Relaxed structures from a DFT study of WSi2 (I4/mmm); C11b structure, in shear on (001) along [110]

They can include metastable forms, forms that only their symmetry keeps from distorting, and reference structures, such as a clean host or a free molecule. Many lattices were held, and may come from another functional.

The crystal (WSi2), relaxed in r2SCAN with its shear strain held at 1.4% and its other strains free:
{"group": "C2/m", "cell": {"a": 4.541, "b": 4.541, "c": 4.486, "beta": 119.6}, "sites": [["Si", "4i", 0.1647, 0.5, 0.3302], ["W", "2a", 0, 0, 0]]}

The crystal (WSi2), relaxed in r2SCAN with its shear strain held at 3.5% and its other strains free:
{"group": "C2/m", "cell": {"a": 4.544, "b": 4.54, "c": 4.447, "beta": 118.7}, "sites": [["Si", "4i", 0.164, 0.5, 0.3302], ["W", "2a", 0, 0, 0]]}

The crystal (WSi2), relaxed in r2SCAN with its shear strain held at 7% and its other strains free:
{"group": "C2/m", "cell": {"a": 4.553, "b": 4.539, "c": 4.388, "beta": 117.17}, "sites": [["Si", "4i", 0.1629, 0.5, 0.3301], ["W", "2a", 0, 0, 0]]}

The crystal (WSi2), relaxed in r2SCAN with its shear strain held at 10.5% and its other strains free:
{"group": "C2/m", "cell": {"a": 4.566, "b": 4.534, "c": 4.34, "beta": 115.58}, "sites": [["Si", "4i", 0.162, 0.5, 0.3301], ["W", "2a", 0, 0, 0]]}

The crystal (WSi2), relaxed in r2SCAN with its shear strain held at 14% and its other strains free:
{"group": "C2/m", "cell": {"a": 4.586, "b": 4.527, "c": 4.299, "beta": 113.98}, "sites": [["Si", "4i", 0.1616, 0.5, 0.3304], ["W", "2a", 0, 0, 0]]}

The crystal (WSi2), relaxed in r2SCAN with its shear strain held at 17.5% and its other strains free:
{"group": "C2/m", "cell": {"a": 4.611, "b": 4.516, "c": 4.267, "beta": 112.36}, "sites": [["Si", "4i", 0.1612, 0.5, 0.3306], ["W", "2a", 0, 0, 0]]}

The crystal (WSi2), relaxed in r2SCAN with its shear strain held at 21% and its other strains free:
{"group": "C2/m", "cell": {"a": 4.642, "b": 4.502, "c": 4.246, "beta": 110.72}, "sites": [["Si", "4i", 0.161, 0.5, 0.331], ["W", "2a", 0, 0, 0]]}

The crystal (WSi2), relaxed in r2SCAN with its shear strain held at 24.5% and its other strains free:
{"group": "C2/m", "cell": {"a": 4.679, "b": 4.481, "c": 4.237, "beta": 109.06}, "sites": [["Si", "4i", 0.161, 0.5, 0.3314], ["W", "2a", 0, 0, 0]]}

The crystal (WSi2), relaxed in r2SCAN with its shear strain held at 29.75% and its other strains free:
{"group": "C2/m", "cell": {"a": 4.728, "b": 4.46, "c": 4.23, "beta": 106.53}, "sites": [["Si", "4i", 0.1584, 0.5, 0.3303], ["W", "2a", 0, 0, 0]]}

The crystal (WSi2), relaxed in r2SCAN with its shear strain held at 28% and its other strains free:
{"group": "C2/m", "cell": {"a": 4.709, "b": 4.467, "c": 4.234, "beta": 107.35}, "sites": [["Si", "4i", 0.1584, 0.5, 0.3297], ["W", "2a", 0, 0, 0]]}

The crystal (WSi2), relaxed in PBEsol with its shear strain held at 1.4% and its other strains free:
{"group": "C2/m", "cell": {"a": 4.531, "b": 4.53, "c": 4.49, "beta": 119.49}, "sites": [["Si", "4i", 0.1651, 0.5, 0.3309], ["W", "2a", 0, 0, 0]]}

The crystal (WSi2), relaxed in PBEsol with its shear strain held at 3.5% and its other strains free:
{"group": "C2/m", "cell": {"a": 4.534, "b": 4.53, "c": 4.452, "beta": 118.59}, "sites": [["Si", "4i", 0.1644, 0.5, 0.3309], ["W", "2a", 0, 0, 0]]}

The crystal (WSi2), relaxed in PBEsol with its shear strain held at 7% and its other strains free:
{"group": "C2/m", "cell": {"a": 4.542, "b": 4.527, "c": 4.395, "beta": 117.03}, "sites": [["Si", "4i", 0.1636, 0.5, 0.3309], ["W", "2a", 0, 0, 0]]}

The crystal (WSi2), relaxed in PBEsol with its shear strain held at 10.5% and its other strains free:
{"group": "C2/m", "cell": {"a": 4.557, "b": 4.522, "c": 4.347, "beta": 115.45}, "sites": [["Si", "4i", 0.1629, 0.5, 0.3312], ["W", "2a", 0, 0, 0]]}

The crystal (WSi2), relaxed in PBEsol with its shear strain held at 14% and its other strains free:
{"group": "C2/m", "cell": {"a": 4.577, "b": 4.512, "c": 4.308, "beta": 113.85}, "sites": [["Si", "4i", 0.1628, 0.5, 0.3316], ["W", "2a", 0, 0, 0]]}

The crystal (WSi2), relaxed in PBEsol with its shear strain held at 17.5% and its other strains free:
{"group": "C2/m", "cell": {"a": 4.606, "b": 4.499, "c": 4.276, "beta": 112.25}, "sites": [["Si", "4i", 0.1629, 0.5, 0.3321], ["W", "2a", 0, 0, 0]]}

The crystal (WSi2), relaxed in PBEsol with its shear strain held at 21% and its other strains free:
{"group": "C2/m", "cell": {"a": 4.639, "b": 4.482, "c": 4.255, "beta": 110.63}, "sites": [["Si", "4i", 0.1634, 0.5, 0.3329], ["W", "2a", 0, 0, 0]]}

The crystal (WSi2), relaxed in PBEsol with its shear strain held at 24.5% and its other strains free:
{"group": "C2/m", "cell": {"a": 4.678, "b": 4.46, "c": 4.244, "beta": 109.0}, "sites": [["Si", "4i", 0.1638, 0.5, 0.3336], ["W", "2a", 0, 0, 0]]}

The crystal (WSi2), relaxed in PBEsol with its shear strain held at 31.5% and its other strains free:
{"group": "C2/m", "cell": {"a": 4.753, "b": 4.433, "c": 4.227, "beta": 105.72}, "sites": [["Si", "4i", 0.1621, 0.5, 0.3339], ["W", "2a", 0, 0, 0]]}

The crystal (WSi2), relaxed in PBEsol with its shear strain held at 29.75% and its other strains free:
{"group": "C2/m", "cell": {"a": 4.735, "b": 4.439, "c": 4.228, "beta": 106.55}, "sites": [["Si", "4i", 0.1627, 0.5, 0.3338], ["W", "2a", 0, 0, 0]]}

The crystal (WSi2), relaxed in PBEsol with its shear strain held at 28% and its other strains free:
{"group": "C2/m", "cell": {"a": 4.714, "b": 4.446, "c": 4.233, "beta": 107.36}, "sites": [["Si", "4i", 0.1625, 0.5, 0.3331], ["W", "2a", 0, 0, 0]]}

The crystal (WSi2), relaxed in RPBE with its shear strain held at 1.4% and its other strains free:
{"group": "C2/m", "cell": {"a": 4.584, "b": 4.583, "c": 4.535, "beta": 119.55}, "sites": [["Si", "4i", 0.1651, 0.5, 0.3309], ["W", "2a", 0, 0, 0]]}

The crystal (WSi2), relaxed in RPBE with its shear strain held at 3.5% and its other strains free:
{"group": "C2/m", "cell": {"a": 4.587, "b": 4.583, "c": 4.496, "beta": 118.64}, "sites": [["Si", "4i", 0.1644, 0.5, 0.3309], ["W", "2a", 0, 0, 0]]}

The crystal (WSi2), relaxed in RPBE with its shear strain held at 7% and its other strains free:
{"group": "C2/m", "cell": {"a": 4.595, "b": 4.58, "c": 4.44, "beta": 117.09}, "sites": [["Si", "4i", 0.1636, 0.5, 0.331], ["W", "2a", 0, 0, 0]]}

The crystal (WSi2), relaxed in RPBE with its shear strain held at 10.5% and its other strains free:
{"group": "C2/m", "cell": {"a": 4.61, "b": 4.574, "c": 4.392, "beta": 115.5}, "sites": [["Si", "4i", 0.163, 0.5, 0.3313], ["W", "2a", 0, 0, 0]]}

The crystal (WSi2), relaxed in RPBE with its shear strain held at 14% and its other strains free:
{"group": "C2/m", "cell": {"a": 4.632, "b": 4.565, "c": 4.352, "beta": 113.9}, "sites": [["Si", "4i", 0.1629, 0.5, 0.3318], ["W", "2a", 0, 0, 0]]}

The crystal (WSi2), relaxed in RPBE with its shear strain held at 17.5% and its other strains free:
{"group": "C2/m", "cell": {"a": 4.661, "b": 4.551, "c": 4.321, "beta": 112.31}, "sites": [["Si", "4i", 0.1631, 0.5, 0.3325], ["W", "2a", 0, 0, 0]]}

The crystal (WSi2), relaxed in RPBE with its shear strain held at 21% and its other strains free:
{"group": "C2/m", "cell": {"a": 4.697, "b": 4.533, "c": 4.302, "beta": 110.69}, "sites": [["Si", "4i", 0.1637, 0.5, 0.3333], ["W", "2a", 0, 0, 0]]}

The crystal (WSi2), relaxed in RPBE with its shear strain held at 24.5% and its other strains free:
{"group": "C2/m", "cell": {"a": 4.736, "b": 4.511, "c": 4.292, "beta": 109.06}, "sites": [["Si", "4i", 0.1644, 0.5, 0.3343], ["W", "2a", 0, 0, 0]]}

The crystal (WSi2), relaxed in RPBE with its shear strain held at 31.5% and its other strains free:
{"group": "C2/m", "cell": {"a": 4.819, "b": 4.478, "c": 4.276, "beta": 105.83}, "sites": [["Si", "4i", 0.1639, 0.5, 0.3354], ["W", "2a", 0, 0, 0]]}

The crystal (WSi2), relaxed in RPBE with its shear strain held at 29.75% and its other strains free:
{"group": "C2/m", "cell": {"a": 4.798, "b": 4.485, "c": 4.279, "beta": 106.64}, "sites": [["Si", "4i", 0.1641, 0.5, 0.3352], ["W", "2a", 0, 0, 0]]}

The crystal (WSi2), relaxed in RPBE with its shear strain held at 28% and its other strains free:
{"group": "C2/m", "cell": {"a": 4.775, "b": 4.494, "c": 4.283, "beta": 107.43}, "sites": [["Si", "4i", 0.1635, 0.5, 0.3341], ["W", "2a", 0, 0, 0]]}
